Relaxed structures from a DFT study of MgCp2 adsorbed on fluorinated β-Ga2O3(010), with 2.9 terminal F and 8.7 bridging F per nm²

They can include metastable forms and reference structures, such as a clean host or a free molecule. Learned potentials proposed many of the starting structures, and made any amorphous part.

A slab (C10F32Ga48H10MgO56), relaxed in r2SCAN+rVV10 with the first 48 atoms held:
157
Lattice="11.595 0 0 -2.9132 11.8541 0 0 0 31" pbc="T T F"
F 0.421 1.846 5.002
F 6.207 1.847 5.006
F 2.45 10.017 5.001
F 8.243 10.016 5
F 1.438 5.93 5.186
F 7.235 5.929 5.186
F 4.337 5.929 5.371
F 10.134 5.93 5.371
Ga 0.072 5.023 6.224
Ga 5.868 5.022 6.224
Ga 2.802 6.839 6.224
Ga 8.6 6.838 6.224
F 1.545 0.019 6.572
F 7.342 0.02 6.572
Ga 1.179 1.976 6.566
Ga 6.975 1.976 6.567
O 1.456 3.825 6.609
F 4.438 3.794 6.647
O 7.253 3.825 6.608
F 10.237 3.793 6.646
O 1.418 8.035 6.608
O 7.216 8.034 6.609
F -1.565 8.067 6.646
F 4.232 8.066 6.645
Ga 1.692 9.885 6.566
Ga 7.489 9.884 6.566
F 1.327 11.842 6.574
F 7.125 11.844 6.573
O 0.003 5.939 7.832
O 2.871 5.923 7.832
O 5.801 5.938 7.832
O 8.669 5.922 7.832
O 2.711 2.022 7.922
O 8.508 2.022 7.923
Ga 2.882 4.02 7.894
Ga 8.68 4.019 7.893
Ga -0.009 7.841 7.893
Ga 5.79 7.84 7.894
O 0.161 9.838 7.921
O 5.959 9.839 7.92
Ga 4.268 1.071 8.055
Ga 10.066 1.071 8.054
O 0.104 1.823 8.086
O 5.9 1.823 8.087
O 2.77 10.037 8.085
O 8.567 10.038 8.085
Ga -1.396 10.79 8.053
Ga 4.402 10.79 8.053
Ga -0.039 4.846 9.323
Ga 5.765 4.845 9.32
Ga 2.92 7.02 9.309
Ga 8.715 7.015 9.317
O 4.157 3.967 9.376
O 9.945 3.977 9.4
O -1.275 7.902 9.378
O 4.518 7.911 9.373
Ga 1.353 1.861 9.535
O 7.332 3.838 9.466
O 1.543 3.854 9.458
O 1.352 8.026 9.481
O 7.136 8.01 9.459
Ga 7.319 10.007 9.549
O 4.268 0.083 9.627
O 10.068 0.064 9.594
Ga 7.133 1.859 9.555
Ga 1.535 10.026 9.582
O -1.381 11.806 9.566
O 4.413 11.804 9.579
O 2.822 5.997 10.846
Ga 2.978 4.083 10.887
Ga 8.772 4.083 10.934
O 0.045 5.869 10.865
O 5.828 5.866 10.863
O 8.613 5.998 10.856
Ga -0.088 7.796 10.893
Ga 5.705 7.786 10.887
O 0.169 1.974 11.025
O 2.802 2.077 10.979
O 8.614 2.072 11.001
O 0.099 9.784 10.993
O 5.893 9.794 10.974
O 5.968 1.925 11.086
O 8.498 9.9 11.061
O 2.681 9.985 11.135
Ga -1.481 10.756 11.076
Ga 4.325 10.792 11.126
Ga 4.361 1.052 11.234
Ga 10.183 1.055 11.163
O 4.432 7.829 12.344
O 7.41 3.909 12.42
O 4.2 4.085 12.405
Ga -0.014 4.844 12.387
Ga 5.841 4.824 12.382
Ga 2.825 7.032 12.354
Ga 8.62 7.026 12.373
O -1.318 7.722 12.371
Ga 1.457 1.881 12.471
Ga 7.29 1.905 12.493
O 1.584 3.96 12.457
O 9.932 4.142 12.509
O 7.045 7.936 12.468
O 1.283 7.982 12.537
Ga 7.241 9.988 12.541
O 7.333 0.005 12.617
Ga 1.453 10.024 12.646
O -1.446 11.826 12.557
O 10.133 0.045 12.702
O 4.312 0.085 12.839
F -0.064 2.119 13.624
F 8.781 9.586 13.743
O 2.733 2.165 13.83
Ga 3.003 4.013 13.842
F 2.811 5.984 13.848
F 5.819 5.956 13.828
Ga 5.54 7.878 13.847
O 5.889 9.7 13.844
F 5.819 2.094 13.852
F 0.13 5.91 13.89
F 8.557 6.024 13.913
Ga -0.22 7.878 13.87
O 0.014 9.72 13.869
F 2.997 9.874 13.92
O 8.557 2.105 13.999
Ga 8.765 4.049 14.057
Ga -1.447 10.857 14.134
Ga 4.609 10.933 14.218
Ga 10.148 1.025 14.383
Ga 4.019 1.028 14.503
F 7.102 4.016 15.01
F 8.709 11.718 15.014
F 6.58 0.167 15.342
H 0.213 3.674 15.323
F 6.068 11.737 15.32
F -0.362 11.78 15.297
F 4.837 7.774 15.449
Mg 7.062 2.109 15.474
F -0.936 7.659 15.462
F 3.346 4.18 15.556
C -0.714 3.408 15.805
H 9.877 5.366 15.943
C 9.776 4.284 15.984
C 10.58 2.158 16.364
C 4.297 1.475 16.471
H 3.282 1.885 16.535
H -0.279 1.393 16.579
H 5.258 3.513 16.692
C 8.865 3.584 16.885
C 5.287 2.462 16.951
C 9.329 2.31 17.082
H 1.069 11.213 17.204
C 4.535 0.281 17.3
H 7.972 4.029 17.3
H 8.885 1.539 17.698
C 6.024 1.87 17.948
C 5.571 0.517 18.146
H 6.777 2.363 18.55
H 3.081 11.67 18.85
